Relaxed structures: amorphous SiO2/HfO2 with an oxide layer of 75% Mo and 25% Sm

Each slab has the added oxide between SiO2 below and HfO2 above. Learned potentials melted, quenched and relaxed it. DFT then relaxed only its middle, for up to 12 steps.

A slab (Hf24Mo6O117Si24Sm2), relaxed in r2SCAN:
173
Lattice="10.5 0 0 0 10.5 0 0 0 30" pbc="T T F"
O 7.592 0.254 5.076
O 5.003 0.852 5.066
O 8.409 8.034 5.081
O 10.147 10.115 5.302
O 2.281 0.068 5.353
O 4.732 4.597 5.516
O 7.334 5.437 5.453
O 6.743 2.852 5.622
Si 8.635 9.6 5.604
Si 6.46 1.243 5.736
O 3.147 2.494 5.819
O 2.041 4.934 5.79
Si 3.574 0.929 5.865
O 9.927 5.965 5.886
Si 8.407 6.592 5.912
Si 6.264 4.363 6.071
Si 3.355 4.049 6.205
Si 0.918 10.482 6.251
Si 0.693 5.272 6.657
O 0.814 1.424 6.973
O 8.428 9.501 7.213
O 3.861 0.274 7.34
O 6.341 0.931 7.329
O 0.218 3.897 7.322
O 7.872 6.981 7.404
O 5.873 8.886 7.52
O 0.94 9.397 7.455
O 6.105 4.55 7.703
O 3.555 4.084 7.83
O 1.153 6.205 7.885
Si 7.405 8.448 7.908
Si 5.293 10.36 7.981
Si 0.314 2.493 8.063
O 9.287 2.164 8.456
Si 4.897 4.13 8.744
Si 0.522 9.528 9.07
O 1.175 2.359 9.425
Si 0.866 6.513 9.442
O 7.541 8.484 9.489
O 5.416 0.074 9.58
O 3.534 1.754 9.575
O 5.641 2.941 9.636
O 0.215 8.018 9.575
O 1.813 10.25 9.746
O 9.818 0.008 9.763
O 4.635 5.304 9.814
Si 9.098 1.53 9.931
O 10.486 5.314 10.114
O 2.311 6.634 10.131
Si 2.13 1.276 10.164
Si 5.011 1.544 10.152
O 7.639 1.259 10.552
Si 3.617 6.021 10.835
O 9.693 2.665 10.992
Si 9.918 4.318 11.305
Sm 7.675 9.5 11.37
O 4.388 7.212 11.56
O 8.43 4.705 11.732
O 2.318 1.357 11.783
O 4.984 1.415 11.776
O 3.118 4.873 11.864
O 3.58 9.632 12.277
Sm 7.291 2.931 12.367
Si 3.634 0.709 12.531
O 0.581 4.323 12.47
Si 4.555 8.365 12.689
O 6.037 8.908 12.659
Si 2.023 4.755 13.053
O 8.105 0.926 13.168
O 8.918 8.867 13.315
O 1.883 6.14 13.856
O 5.42 3.192 14.021
O 2.689 3.625 14.025
O 3.771 1.089 14.08
O 3.993 7.735 14.092
O 8.599 3.502 14.177
O 1.577 8.698 14.412
Mo 8.811 10.278 14.372
Si 2.519 7.387 14.685
O 0.042 0.289 14.992
Mo 4.03 2.777 14.992
Si 0.78 9.45 15.603
O 7.667 10.053 15.576
O 0.533 3.707 15.747
Mo 9.295 3.997 15.696
O 8.973 5.76 16.038
O 2.401 1.89 16.104
O 10.025 8.586 16.126
O 4.016 4.266 16.242
O 2.475 7.108 16.268
O 4.865 1.994 16.532
O 5.067 9.776 16.641
O 1.842 9.723 16.824
O 8.617 2.91 16.863
Hf 3.457 0.527 17.22
O 7.14 7.967 17.267
Hf 9.124 7.242 17.358
Hf 1.268 2.766 17.545
O 6.673 4.135 17.546
Mo 4.989 3.837 17.799
Mo 5.655 8.688 17.916
O 4.428 7.412 18.084
Hf 2.283 7.857 18.099
O 0.398 6.953 18.266
O 0.053 1.292 18.366
O 10.289 4.024 18.389
O 2.621 1.56 18.663
O 2.281 3.98 18.72
O 4.629 5.193 18.788
O 8.309 6.051 18.772
O 3.615 9.586 18.776
Hf 8.33 3.865 18.977
O 9.2 9.549 19.081
O 4.903 2.614 19.174
O 6.298 9.588 19.316
O 7.655 2.138 19.513
Mo 0.033 0.115 19.695
Hf 0.778 5.221 19.712
O 2.444 6.54 19.663
O 1.264 9.197 19.66
O 6.066 6.999 20.345
Hf 2.769 2.76 20.541
O 6.98 4.367 20.555
Hf 4.261 6.24 20.558
Hf 7.842 6.28 20.747
Hf 2.986 9.91 20.701
O 1.423 0.916 20.797
Hf 6.191 2.508 20.849
O 9.481 4.902 20.762
Hf 7.769 9.839 20.753
O 9.392 0.605 21.077
O 1.433 4.047 21.102
O 4.035 1.091 21.168
O 4.219 4.235 21.195
O 8.776 8.028 21.198
O 3.88 8.15 21.222
O 6.64 0.74 21.489
O 2.762 2.684 22.833
O 8.011 2.688 22.844
O 2.759 6.188 22.838
O 2.758 9.679 22.833
O 8.005 9.683 22.846
O 8.007 6.19 22.85
O 0.038 2.685 23.039
O 5.291 2.683 23.035
O 0.036 6.185 23.038
O 5.289 6.184 23.031
O 0.034 9.681 23.042
O 5.287 9.681 23.04
Hf 4.177 0.932 23.317
Hf 9.426 0.933 23.328
Hf 4.176 4.433 23.316
Hf 9.423 4.434 23.331
Hf 4.173 7.932 23.319
Hf 9.42 7.933 23.333
Hf 1.516 2.681 24.422
Hf 6.761 2.682 24.428
Hf 1.51 6.182 24.424
Hf 6.755 6.183 24.431
Hf 1.514 9.679 24.423
Hf 6.759 9.681 24.431
O 2.809 0.93 24.787
O 8.056 0.935 24.799
O 2.809 4.429 24.791
O 5.612 4.435 24.848
O 8.055 4.43 24.805
O 2.809 7.935 24.797
O 8.055 7.937 24.811
O 0.369 0.933 24.851
O 5.614 0.934 24.851
O 0.368 4.436 24.853
O 0.366 7.93 24.855
O 5.612 7.929 24.851

A slab (Hf24Mo6O117Si24Sm2), relaxed in r2SCAN:
173
Lattice="10.5 0 0 0 10.5 0 0 0 31" pbc="T T F"
O 1.678 7.81 5.429
O 2.26 10.498 5.662
O 1.025 2.388 5.872
O 1.518 5.007 5.927
O 9.948 6.637 5.894
O 4.038 8.484 6.081
O 7.526 5.428 6.2
Si 1.042 6.544 6.211
Si 2.509 8.99 6.187
Si 2.102 1.363 6.537
O 3.497 2.172 6.527
O 5.747 3.474 6.602
Si 0.705 3.779 6.647
O 9.637 4.157 6.62
O 5.216 6.1 6.562
O 5.687 0.768 6.687
Si 9.001 5.64 6.749
Si 6.244 4.941 7.048
Si 4.978 2.168 7.141
Si 4.938 7.596 7.09
O 6.199 8.6 7.362
O 2.074 9.091 7.74
O 1.365 6.654 7.81
Si 6.011 10.142 7.828
O 1.629 1.094 8.086
O 0.963 3.523 8.249
O 8.922 6.267 8.241
O 7.383 0.137 8.496
O 9.574 1.588 8.545
O 4.189 7.248 8.458
O 6.573 4.87 8.655
Si 1.471 7.997 8.735
O 4.911 2.234 8.785
Si 0.591 2.062 8.889
O 4.709 10.22 8.854
O 10.448 8.305 9.162
Si 8.236 1.189 9.364
Si 9.47 7.055 9.525
Si 4.073 8.682 9.478
O 7.21 2.252 9.959
O 2.521 8.328 9.959
Si 5.573 2.29 10.262
Si 6.449 4.923 10.265
O 10.238 5.918 10.429
O 0.854 2.201 10.488
O 8.321 7.695 10.472
O 8.864 0.341 10.602
O 5.426 3.81 10.808
O 5.829 6.293 10.78
O 4.957 8.658 10.823
O 7.922 4.738 10.906
O 4.993 1.31 11.365
Si 9.307 5.209 11.568
Si 5.457 7.461 11.788
Si 0.406 2.524 12
Si 8.345 7.812 12.112
Si 9.031 0.196 12.181
O 10.023 3.873 12.151
O 10.274 1.176 12.63
O 8.999 6.404 12.645
O 6.795 7.957 12.581
O 9.208 9.119 12.554
O 4.275 7.037 12.795
O 7.712 0.757 12.907
O 1.721 2.872 12.973
O 3.177 9.393 13.289
Sm 4.348 0.71 13.356
Si 3.335 7.898 13.803
O 1.96 7.099 14.192
O 4.96 4.529 14.343
Si 7.428 1.21 14.441
O 7.336 2.876 14.39
O 5.979 0.666 14.812
Mo 1.967 3.139 14.799
O 3.327 2.142 15.082
Mo 6.41 4.244 15.182
O 7.467 5.631 15.163
O 4.116 7.885 15.247
O 8.733 0.906 15.328
O 2.291 4.81 15.419
O 0.597 2.449 15.598
Si 1.529 6.353 15.569
O 0.013 5.946 15.651
O 2.823 9.988 16.317
O 6.171 3.999 16.948
O 2.01 7.173 16.916
Mo 3.689 8.663 16.879
Hf 9.622 1.418 16.997
O 8.398 7.943 17.02
Sm 8.94 5.525 17.053
O 5.308 9.267 17.229
O 4.64 6.475 17.273
O 10.143 9.925 17.356
O 9.05 3.257 17.489
O 7.699 1.132 17.765
O 4.475 1.279 17.986
O 1.79 2.207 18.01
O 4.047 3.886 18.273
Mo 9.225 8.739 18.315
Mo 5.319 5.351 18.353
O 7.075 6.006 18.467
Hf 6.112 0.18 18.551
O 9.961 6.972 18.696
O 3.032 8.638 18.728
Mo 3.272 2.31 18.843
Hf 1.505 7.285 19.108
Hf 8.142 2.527 19.346
O 7.877 9.401 19.313
O 9.746 1.242 19.357
O 1.962 5.479 19.463
O 9.359 4.402 19.826
O 4.661 5.934 19.862
O 0.18 9.055 19.855
O 5.354 9.367 19.897
O 6.438 1.505 20.045
O 6.633 4.049 20.005
O 3.112 0.809 20.143
Hf 7.82 5.636 20.422
O 3.049 3.252 20.548
Hf 3.41 9.29 20.807
Hf 10.23 0.19 21.035
O 2.576 7.436 20.97
Hf 3.021 5.348 21.191
O 7.194 7.323 21.158
O 8.398 2.406 21.408
O 0.689 2.01 21.548
Hf 6.715 9.13 21.479
Hf 10.056 3.674 21.638
Hf 6.176 2.953 21.748
O 1.713 10.259 21.939
Hf 2.764 1.754 21.975
O 8.467 10.073 21.956
O 4.835 4.596 22.098
O 1.288 4.763 22.088
O 4.737 1.773 22.189
O 8.372 4.869 22.16
O 4.813 9.586 22.178
O 3.082 3.401 23.745
O 6.584 3.402 23.747
O 10.085 3.403 23.749
O 3.084 8.652 23.734
O 6.581 8.654 23.735
O 10.084 8.657 23.733
O 3.083 0.678 23.929
O 6.583 0.678 23.932
O 10.083 0.682 23.93
O 3.084 5.925 23.94
O 6.584 5.926 23.938
O 10.084 5.928 23.929
Hf 1.333 4.811 24.229
Hf 4.833 4.812 24.23
Hf 8.334 4.811 24.231
Hf 1.333 10.063 24.216
Hf 4.832 10.062 24.215
Hf 8.333 10.065 24.215
Hf 3.083 2.144 25.325
Hf 6.583 2.144 25.327
Hf 10.084 2.144 25.328
Hf 3.084 7.4 25.321
Hf 6.585 7.4 25.321
Hf 10.084 7.399 25.316
O 1.333 0.994 25.747
O 4.832 0.995 25.745
O 8.333 0.995 25.749
O 1.335 3.437 25.701
O 4.832 3.437 25.7
O 8.332 3.437 25.703
O 1.332 8.69 25.687
O 4.831 8.691 25.688
O 8.33 8.69 25.684
O 1.329 6.25 25.751
O 4.834 6.25 25.754
O 8.337 6.251 25.751

A slab (Hf24Mo6O117Si24Sm2), relaxed in r2SCAN:
173
Lattice="10.5 0 0 0 10.5 0 0 0 31" pbc="T T F"
O 0.426 2.668 5.413
O 3.056 2.138 5.535
O 5.72 2.302 5.478
O 8.345 2.953 5.566
O 6.562 4.777 6.044
Si 6.883 3.196 6.173
Si 4.426 1.811 6.326
Si 9.728 3.36 6.274
Si 1.737 2.535 6.369
O 10.031 4.957 6.399
O 4.343 6.039 6.368
O 3.531 8.483 6.446
O 1.696 6.511 6.547
O 4.562 0.267 6.703
Si 3.181 6.99 6.948
O 1.871 3.975 7.137
Si 5.746 5.693 7.093
Si 0.891 5.282 7.239
O 1.403 1.349 7.445
O 6.633 6.939 7.581
Si 4.098 9.515 7.569
O 4.299 2.592 7.749
O 6.863 2.815 7.768
O 9.836 2.84 7.828
O 9.449 0.381 8.303
Si 0.095 1.511 8.401
O 5.412 4.876 8.454
O 5.341 8.984 8.458
Si 5.512 3.273 8.568
O 3.284 7.019 8.583
O 7.892 8.933 8.63
O 2.936 9.624 8.721
O 0.522 5.616 8.777
Si 6.588 8.017 8.785
Si 8.565 10.137 9.41
Si 2.845 8.262 9.6
O 0.596 1.546 9.959
O 7.441 0.595 10.101
O 5.369 2.869 10.107
O 1.404 7.784 10.126
Si 0.695 6.328 10.183
O 6.508 7.334 10.257
O 9.499 9.523 10.565
O 9.719 6.601 10.766
O 3.694 8.727 10.901
O 1.532 5.299 11.123
O 6.343 4.919 11.407
Si 1.095 1.395 11.511
O 2.599 0.654 11.553
Si 6.887 0.722 11.632
Si 5.797 3.415 11.583
O 5.334 0.191 11.68
Si 6.454 6.513 11.671
Si 3.825 10.082 11.809
O 6.875 2.292 12.083
O 0.89 2.914 12.12
Si 9.475 9.757 12.16
O 0.142 0.386 12.408
Si 9.421 6.749 12.353
Si 1.073 4.52 12.478
O 7.821 6.677 12.527
O 5.179 7.072 12.507
O 7.971 10.353 12.527
O 4.541 3.443 12.572
O 9.801 8.296 12.839
O 10.312 5.495 12.987
O 3.787 9.382 13.318
O 2.3 4.476 13.56
Si 4.433 7.86 13.722
Si 3.54 3.395 13.846
O 3.006 1.911 14.066
O 3.299 7.102 14.505
O 5.762 8.275 14.661
O 8.935 2.735 15.081
O 4.205 4.028 15.183
O 6.678 5.58 15.29
Sm 2.772 0.281 15.454
O 0.443 4.528 15.456
Sm 2.434 5.674 16.021
O 0.949 9.515 16.067
O 5.003 10.401 16.069
Mo 10.141 3.184 16.177
O 6.228 2.579 16.276
Mo 6.255 9.011 16.274
O 1.073 1.982 16.388
Mo 5.722 4.733 16.396
O 8.061 9.197 16.475
O 3.767 1.852 17.049
O 4.49 5.812 16.98
O 0.428 7.053 16.995
O 2.763 7.931 17.018
O 9.194 1.114 17.374
O 5.793 7.941 17.446
Mo 1.231 8.441 17.434
Mo 5.515 1.519 17.452
O 9.577 3.902 17.759
O 6.664 4.668 17.941
O 6.557 10.443 17.926
O 2.193 4.262 18.052
Mo 8.658 10.188 18.114
Hf 2.086 2.2 18.181
O 2.08 0.083 18.37
O 10.107 9.292 18.429
O 5.786 2.477 18.847
O 1.608 8.118 19.446
O 7.626 8.372 19.525
O 4.563 0.372 19.636
O 0.713 2.579 19.647
O 3.482 2.693 19.615
O 8.105 0.325 19.75
Hf 9.731 4.137 19.77
O 8.013 3.038 19.94
O 4.546 5.303 19.885
O 4.561 8.356 19.875
Hf 6.503 4.518 20.024
Hf 2.953 9.64 19.964
Hf 2.69 4.533 20.073
O 8.374 5.598 20.108
Hf 6.196 9.704 20.11
O 0.719 5.445 20.266
Hf 4.435 1.857 21.214
Hf 1.125 7.218 21.239
Hf 7.964 7.301 21.151
O 2.616 0.637 21.314
Hf 4.564 6.939 21.311
Hf 8.127 1.659 21.373
O 6.259 0.724 21.489
Hf 0.905 1.726 21.467
O 2.787 6.018 21.538
O 6.347 6.003 21.453
O 9.824 0.619 21.589
O 5.951 3.283 21.61
O 9.789 8.008 21.657
O 9.794 3.249 21.75
O 2.669 3.257 21.794
O 2.688 8.534 21.752
O 6.281 8.512 21.779
O 0.976 2.088 23.417
O 4.478 2.088 23.414
O 7.986 2.086 23.417
O 0.975 7.339 23.406
O 4.477 7.34 23.407
O 7.981 7.335 23.409
O 0.974 4.613 23.609
O 4.475 4.612 23.61
O 7.978 4.612 23.609
O 0.975 9.866 23.601
O 4.48 9.866 23.603
O 7.979 9.863 23.598
Hf 2.723 3.499 23.899
Hf 6.226 3.5 23.901
Hf 9.726 3.495 23.904
Hf 6.228 8.749 23.89
Hf 9.727 8.746 23.887
Hf 2.725 8.752 23.887
Hf 0.976 0.831 24.996
Hf 4.479 0.835 24.996
Hf 7.979 0.828 24.996
Hf 0.974 6.087 24.993
Hf 4.474 6.088 24.993
Hf 7.977 6.085 24.995
O 2.728 2.126 25.371
O 6.226 2.126 25.37
O 9.727 2.123 25.379
O 2.723 4.938 25.423
O 6.226 4.94 25.423
O 9.724 4.936 25.426
O 2.723 7.379 25.359
O 6.222 7.38 25.365
O 9.726 7.378 25.365
O 2.726 10.184 25.415
O 6.231 10.184 25.419
O 9.725 10.179 25.417

A slab (Hf24Mo6O117Si24Sm2), relaxed in r2SCAN:
173
Lattice="10.5 0 0 0 10.5 0 0 0 31" pbc="T T F"
O 8.34 2.939 5.439
O 9.342 5.638 5.679
O 2.795 9.296 5.87
O 4.373 0.968 6.027
O 0.444 3.66 6.037
O 0.24 7.899 6.003
Si 9.357 4.074 6.125
O 2.63 5.498 6.144
O 7.881 7.636 6.4
O 5.598 9.187 6.45
Si 9.432 7.019 6.546
O 2.979 3.093 6.644
O 5.832 3.13 6.568
Si 4.148 9.952 6.575
O 5.072 6.774 6.737
Si 1.552 8.604 6.742
Si 7.42 2.819 6.848
Si 1.805 4.212 6.769
Si 4.413 2.364 6.876
Si 6.339 7.835 7.014
Si 3.541 6.37 7.192
O 8.438 3.956 7.524
O 2.469 7.542 7.607
O 0.802 9.751 7.606
O 7.462 1.465 7.781
O 9.897 6.681 8.086
O 1.189 4.68 8.226
O 3.784 10.035 8.167
O 4.423 2.023 8.464
O 3.766 5.393 8.467
O 6.7 7.83 8.591
Si 0.62 0.262 8.845
O 9.77 1.144 8.832
O 1.883 1.278 8.846
Si 3.447 0.871 9.029
Si 0.252 5.694 9.087
Si 8.202 1.289 9.235
Si 4.421 5.396 9.928
O 5.969 5.856 10.03
O 7.765 2.598 10.083
O 9.923 4.673 10.072
O 7.796 0.047 10.236
O 1.059 6.598 10.212
Si 6.613 7.393 10.162
O 0.564 9.846 10.171
O 4.083 3.924 10.52
O 3.696 0.549 10.552
O 5.513 8.47 10.796
O 3.67 6.456 10.889
O 7.91 7.403 11.081
Si 7.404 2.86 11.647
Si 9.726 4.523 11.665
Si 0.988 6.797 11.822
Si 0.492 9.821 11.764
Si 7.94 0.015 11.87
Si 3.285 0.651 12.104
O 5.903 3.054 12.069
Si 4.376 3.493 12.06
O 8.214 4.185 12.051
O 1.718 0.2 12.332
O 10.182 5.944 12.344
O 0.566 8.289 12.253
O 9.465 10.087 12.296
O 7.837 1.513 12.442
O 0.136 3.41 12.449
Si 5.338 8.888 12.356
O 3.507 2.205 12.489
Si 3.769 6.345 12.504
O 6.908 9.492 12.652
O 4.308 10.075 12.732
O 2.185 6.481 12.849
O 4.162 4.836 12.947
O 4.754 7.51 13.052
Sm 8.655 7.665 13.304
O 7.252 6.11 13.947
O 1.768 2.109 14.223
Mo 0.341 2.937 14.293
O 9.774 1.66 14.845
O 5.77 4.032 14.989
O 8.714 3.977 15.057
O 10.005 6.761 15.084
O 5.461 9.136 15.124
O 8.218 8.776 15.243
Mo 7.118 4.99 15.336
O 0.865 4.23 15.511
O 3.512 1.003 15.634
O 7.106 0.832 15.994
Mo 6.824 9.52 16.061
Hf 8.373 2.296 16.375
Mo 0.244 5.821 16.357
O 6.914 6.176 16.715
O 1.612 6.614 16.917
O 7.332 3.746 17.157
Mo 3.449 0.789 17.304
O 3.623 9.557 17.55
O 6.546 9.075 17.746
O 9.58 1.907 17.774
O 9.692 5.435 17.761
O 1.918 1.584 17.945
O 4.885 1.715 17.968
Hf 7.434 5.273 18.531
O 9.824 8.671 18.487
Hf 0.362 1.672 19.267
O 6.085 6.643 19.424
Sm 4.862 8.701 19.379
O 6.093 3.91 19.647
O 1.245 10.189 19.561
O 0.762 3.625 19.74
O 8.621 3.985 19.72
O 8.542 6.6 19.724
O 3.473 6.917 19.843
O 3.92 0.283 19.908
O 3.543 3.72 19.906
O 9.361 0.265 20.049
Hf 4.817 2.104 19.971
Mo 10.385 9.015 20.041
O 0.609 7.2 20.065
Hf 10.182 5.325 20.196
Hf 4.756 5.373 20.333
O 6.537 1.662 20.906
O 6.622 9.009 20.931
O 1.271 1.687 21.226
Hf 7.467 7.144 21.293
Hf 2.531 0.036 21.381
Hf 7.862 0.172 21.369
Hf 2.165 3.535 21.39
Hf 7.579 3.593 21.361
Hf 2.241 7.156 21.435
O 1.17 5.32 21.611
O 9.056 8.759 21.626
O 6.378 5.421 21.673
O 1.204 8.951 21.654
O 3.756 1.96 21.837
O 3.72 8.807 21.801
O 8.816 1.99 21.907
O 8.975 5.307 21.869
O 3.632 5.387 21.947
O 2.55 0.13 23.495
O 7.801 0.129 23.485
O 2.55 3.629 23.494
O 7.802 3.628 23.484
O 2.552 7.128 23.495
O 7.803 7.128 23.484
O 5.076 0.124 23.69
O 10.328 0.124 23.686
O 5.076 3.624 23.69
O 10.329 3.625 23.685
O 5.077 7.123 23.688
O 10.33 7.126 23.683
Hf 3.963 1.875 23.982
Hf 9.216 1.875 23.97
Hf 3.963 5.374 23.981
Hf 9.215 5.375 23.969
Hf 3.965 8.874 23.98
Hf 9.216 8.874 23.969
Hf 1.299 0.123 25.077
Hf 6.553 0.123 25.072
Hf 1.298 3.624 25.077
Hf 6.553 3.623 25.071
Hf 1.298 7.124 25.077
Hf 6.552 7.123 25.07
O 7.846 1.877 25.442
O 7.845 5.376 25.44
O 7.845 8.876 25.439
O 0.152 1.874 25.497
O 2.593 1.877 25.454
O 5.406 1.873 25.503
O 0.151 5.375 25.499
O 2.593 5.374 25.453
O 5.405 5.374 25.502
O 0.151 8.873 25.499
O 2.593 8.876 25.451
O 5.405 8.873 25.502

A slab (Hf24Mo6O117Si24Sm2), relaxed in r2SCAN:
173
Lattice="10.5 0 0 0 10.5 0 0 0 30" pbc="T T F"
O 6.88 1.986 5.04
O 9.453 3.037 5.03
O 0.9 5.006 5.133
O 8.8 5.603 5.254
O 7.811 8.13 5.275
O 8.746 0.333 5.413
O 3.539 5.602 5.431
O 6.226 5.941 5.533
Si 8.409 1.913 5.616
Si 9.922 4.499 5.65
O 1.839 7.519 5.644
O 4.389 0.881 5.692
O 4.967 3.49 5.739
Si 2.026 5.938 5.897
Si 7.684 6.596 5.876
O 2.057 10.131 5.944
Si 5.539 1.998 5.963
Si 4.941 5.082 6.05
O 10.185 8.838 5.962
Si 8.664 9.329 6.023
Si 1.22 8.806 6.387
Si 3.386 0.126 6.734
O 8.416 2.32 7.187
O 10.035 4.465 7.279
O 3.985 9.291 7.42
O 5.978 1.661 7.509
O 1.813 5.718 7.498
O 7.998 6.759 7.491
O 8.048 9.364 7.543
O 4.933 5.23 7.653
O 3.024 1.074 7.977
O 1.264 8.725 8.008
O 1.68 3.224 8.076
Si 0.859 4.606 8.193
O 5.887 7.891 8.202
Si 7.259 2.281 8.302
Si 7.469 8.053 8.343
Si 4.512 8.521 8.721
Si 2.834 2.406 8.838
O 6.789 3.765 8.789
Si 5.301 4.376 8.957
O 4.201 3.192 9.109
O 3.606 7.27 9.214
O 0.531 0.244 9.437
Si 0.839 9.157 9.458
O 7.629 1.508 9.66
O 0.545 4.962 9.743
O 10.074 8.302 9.914
O 7.626 8.075 9.956
O 4.705 9.506 10.007
O 5.195 5.373 10.218
O 2.22 2.045 10.293
Si 3.968 6.387 10.537
Si 0.855 1.286 10.629
O 1.936 8.956 10.641
O 9.952 2.06 10.852
Si 8.814 8.655 10.874
Si 8.448 1.309 11.043
O 2.735 5.507 11.037
O 8.737 10.226 11.12
Si 1.182 5.087 11.261
Si 4.74 9.046 11.568
O 4.442 7.45 11.67
O 1.13 0.531 12.078
O 1.021 3.785 12.15
O 0.497 6.313 12.081
Si 1.91 9.585 12.136
O 9.052 7.98 12.318
O 6.026 9.534 12.344
O 8.058 1.902 12.46
O 3.494 9.805 12.454
O 6.339 4.267 12.767
Si 10.422 7.462 13.021
O 1.077 8.639 13.145
Sm 10.052 2.685 13.317
O 9.041 4.667 13.824
O 5.205 2.218 14.036
O 4.307 5.361 14.092
Mo 5.56 3.933 14.2
Sm 5.384 10.414 14.204
O 7.326 6.925 14.617
O 10.022 7.079 14.554
O 4.319 8.303 14.617
O 9.799 0.929 15.006
Mo 8.313 5.641 15.097
O 1.104 3.272 15.196
Mo 3.744 6.763 15.197
O 6.883 4.335 15.449
O 1.956 6.683 15.379
O 7.24 10.293 15.465
O 3.877 3.506 15.872
Mo 8.819 0.101 16.188
O 4.168 10.453 16.264
Mo 2.265 3.378 16.486
Hf 0.286 7.314 16.493
O 9.231 5.876 16.648
O 9.55 8.989 16.635
O 4.442 6.52 16.71
O 1.626 8.448 17.325
O 8.511 1.212 17.508
O 2.177 1.907 17.506
O 1.994 4.853 17.514
Mo 4.594 10.287 17.934
O 5.699 8.947 18.168
O 5.606 1.137 18.337
O 0.512 6.805 19.04
O 3.122 10.136 19.052
O 8.576 3.448 19.238
O 6.043 3.481 19.24
O 5.907 6.561 19.296
O 8.389 6.805 19.299
Hf 1.658 8.607 19.274
O 0.453 10.33 19.319
Hf 1.767 1.483 19.535
Hf 7.362 1.763 19.475
O 0.95 3.371 19.461
Hf 1.9 5.281 19.549
O 7.891 10.225 19.548
Hf 7.311 5.051 19.705
Hf 7.119 8.355 19.713
O 2.988 7.212 19.892
O 3.418 1.984 20.321
O 3.59 4.831 20.476
Hf 4.84 3.173 20.843
Hf 9.915 3.346 20.831
Hf 4.682 6.64 20.831
Hf 9.802 6.834 20.84
O 8.807 1.624 20.937
Hf 9.63 10.266 20.885
O 6.208 1.726 21.192
O 8.738 5.065 21.162
O 0.773 5.196 21.235
O 5.859 8.325 21.221
O 0.69 8.504 21.182
O 8.63 8.479 21.171
O 0.742 1.522 21.293
O 6.031 5.031 21.341
O 10.072 3.282 22.943
O 10.071 6.785 22.943
O 10.073 10.286 22.947
O 4.823 3.286 22.951
O 4.823 6.787 22.95
O 4.824 10.289 22.951
O 2.103 3.288 23.138
O 7.352 3.289 23.145
O 2.103 6.786 23.143
O 2.104 10.285 23.142
O 7.354 10.291 23.145
O 7.352 6.79 23.15
Hf 0.989 1.536 23.424
Hf 6.238 1.539 23.434
Hf 0.99 5.035 23.425
Hf 6.24 5.039 23.435
Hf 0.99 8.536 23.427
Hf 6.241 8.54 23.433
Hf 3.574 3.286 24.534
Hf 8.828 3.286 24.532
Hf 3.577 6.785 24.535
Hf 8.83 6.787 24.535
Hf 3.576 10.286 24.534
Hf 8.828 10.288 24.534
O 2.431 1.539 24.95
O 4.874 1.536 24.911
O 10.126 1.537 24.903
O 4.875 5.038 24.909
O 10.126 5.034 24.9
O 4.874 8.536 24.906
O 10.126 8.531 24.902
O 7.683 1.54 24.959
O 2.431 5.036 24.955
O 7.685 5.037 24.961
O 2.432 8.537 24.956
O 7.684 8.543 24.96
